Relaxed surfaces of YAl3N4 (Cm)

Miller indices refer to the conventional cell with roughly a = 11.9 Å, b = 3.3 Å, c = 5.8 Å, beta = 118.2°. A slab's termination, or an adsorbate's site, needn't be the most stable one. Unless it was free, the lattice is the bulk crystal's, which may come from another functional.

A (010) slab (21 Al, 28 N and 7 Y atoms), relaxed in r2SCAN:
56
Lattice="5.7335 0 0 0.1141 10.4268 0 0 0 25.1108" pbc="T T F"
Y 0.153 0.078 7.266
N 4.092 6.091 7.416
N 3.88 0.635 7.857
N 5.578 3.319 7.949
Al 5.524 5.141 7.916
Al 4.182 7.78 8.035
N 5.798 8.545 8.001
Al 4.019 2.392 8.187
Y 2.851 5.253 9.03
N 1.142 0.76 9.054
Al 0.965 2.594 9.324
N 0.769 5.843 9.329
N 2.9 8.366 9.34
Al 2.939 10.401 9.26
N 2.817 3.064 9.415
Al 0.982 7.755 9.379
Y 5.781 10.416 10.74
N 3.94 5.891 10.811
Al 5.647 5.149 10.929
N 3.524 0.531 10.958
Al 3.687 2.44 11.013
N 5.637 3.082 10.957
Al 3.885 7.764 10.968
N 5.768 8.205 10.986
N 0.974 0.629 12.555
Al 0.889 2.502 12.555
N 2.772 2.985 12.555
Y 2.839 5.204 12.555
N 0.699 5.73 12.555
Al 0.897 7.664 12.555
N 2.848 8.277 12.555
Al 2.818 10.343 12.555
Al 3.687 2.44 14.098
Al 3.885 7.764 14.143
N 5.768 8.205 14.125
N 3.524 0.531 14.153
N 5.637 3.082 14.154
Al 5.647 5.149 14.182
N 3.94 5.891 14.3
Y 5.781 10.416 14.37
N 2.817 3.064 15.695
Al 0.982 7.755 15.731
Al 0.965 2.594 15.787
N 0.769 5.843 15.782
N 2.9 8.366 15.771
Al 2.939 10.401 15.851
N 1.142 0.76 16.057
Y 2.851 5.253 16.081
Al 4.019 2.392 16.924
Al 4.182 7.78 17.075
N 5.798 8.545 17.11
N 5.578 3.319 17.162
Al 5.524 5.141 17.195
N 3.88 0.635 17.253
N 4.092 6.091 17.695
Y 0.153 0.078 17.844

A (31-3) slab (21 Al, 28 N and 7 Y atoms), relaxed in r2SCAN with the first 24 atoms held:
56
Lattice="7.6901 0 0 0.663 7.704 0 0 0 25.5252" pbc="T T F"
N 3.237 2.139 10.95
Al 4.477 0.688 11.055
N 6.204 1.545 11.123
Al 4.187 3.795 11.08
Al 1.039 4.397 11.124
N 2.825 5.294 11.073
Y 0.66 7.607 11.142
N 7.417 5.705 11.275
N 5.323 4.042 12.6
Al 6.563 2.591 12.705
Al 6.273 5.698 12.73
N 4.911 7.197 12.723
Y 2.083 1.806 12.792
N 0.6 3.448 12.773
Al 3.125 6.3 12.774
N 1.813 7.607 12.925
N 7.409 5.945 14.25
Al 4.548 0.499 14.424
N 6.334 1.396 14.373
Y 4.17 3.708 14.442
Al 0.959 4.493 14.355
N 2.687 5.351 14.423
Al 0.669 7.6 14.38
N 3.236 1.806 14.575
Y 4.337 3.732 7.468
N 3.21 1.981 7.814
N 7.714 5.948 7.764
N 2.954 5.231 8.044
Al 8.237 7.665 8.03
N 6.313 1.285 8.07
Al 4.541 0.856 8.238
Al 1.256 4.7 8.195
N 1.241 0.222 9.267
Al 2.132 1.923 9.327
Y 6.269 5.662 9.408
Al 3.124 6.441 9.433
Al 6.624 2.493 9.51
N 0.739 3.357 9.47
N 5.261 3.762 9.478
N 4.793 7.337 9.543
N 1.099 0.115 15.98
Al 2.043 1.759 16.035
N 0.751 3.269 15.963
Al 3.06 6.401 15.952
N 4.758 7.231 16.003
Al 6.689 2.316 16.076
N 5.411 3.676 16.323
Y 6.372 5.688 16.337
Al 4.491 0.849 17.231
Al 1.271 4.474 17.347
N 6.26 1.077 17.442
Al 3.964 3.617 17.42
N 2.972 5.111 17.353
N 3.114 1.998 17.595
N 7.795 5.655 17.979
Y 0.925 7.618 18.064

A (10-1) slab (12 Al, 16 N and 4 Y atoms), relaxed in r2SCAN with the first 16 atoms held:
32
Lattice="3.2703 0 0 0 10.4274 0 0 0 25.0901" pbc="T T F"
N 1.635 2.008 10.517
Al 1.635 10.41 10.526
Y 1.635 5.175 10.597
N 1.635 7.388 10.575
N 0 9.827 11.33
Al 0 2.549 11.532
Al 0 7.919 11.452
N 0 4.399 11.707
N 0 2.143 13.442
Al 0 5.165 13.392
N 0 7.19 13.383
Y 0 10.357 13.464
N 1.635 4.582 14.197
Al 1.635 2.673 14.319
Al 1.635 7.731 14.399
N 1.635 9.581 14.573
Y 0 10.297 7.494
N 0 1.917 7.909
Al 0 5.301 7.9
N 0 7.115 8.011
N 1.635 4.489 8.321
Al 1.635 2.519 8.577
Al 1.635 7.782 8.732
N 1.635 9.686 8.739
N 1.635 1.865 16.057
Al 1.635 10.411 16.287
N 1.635 7.396 16.359
Y 1.635 5.021 16.552
Al 0 8.236 16.782
Al 0 2.327 16.854
N 0 10.012 17.077
N 0 3.996 17.416

A (11-1) slab (12 Al, 16 N and 4 Y atoms), relaxed in r2SCAN with the first 16 atoms held:
32
Lattice="6.1439 0 0 -2.6515 5.601 0 0 0 24.8791" pbc="T T F"
N 3.192 4.011 10.491
Al 4.744 2.896 10.551
Al 0.441 5.554 10.591
N 1.451 0.819 10.677
N 4.458 1.09 11.508
Y 1.748 2.732 11.548
N -0.108 3.937 11.537
Al -2.633 5.597 11.512
N -2.082 5.377 13.331
Al 3.963 1.32 13.431
Al -0.529 4.263 13.392
N 2.321 2.186 13.518
N -0.816 2.457 14.348
Al 0.888 1.362 14.353
Y 2.619 4.099 14.389
N 0.763 5.304 14.378
N -2.084 4.986 7.623
N 2.422 2.52 7.839
Al -0.568 4.219 8.075
Al 3.815 1.499 8.152
Y 0.869 1.272 8.553
Al 2.706 4.169 8.569
N 0.948 5.264 8.674
N -0.922 2.534 8.769
N 1.427 1.015 16.224
Al 0.414 5.549 16.222
Al 4.839 2.596 16.271
N 3.189 3.539 16.536
Al 1.574 2.756 16.828
N 4.514 0.875 16.937
N 0.073 3.769 16.937
Y 3.57 5.431 17.547
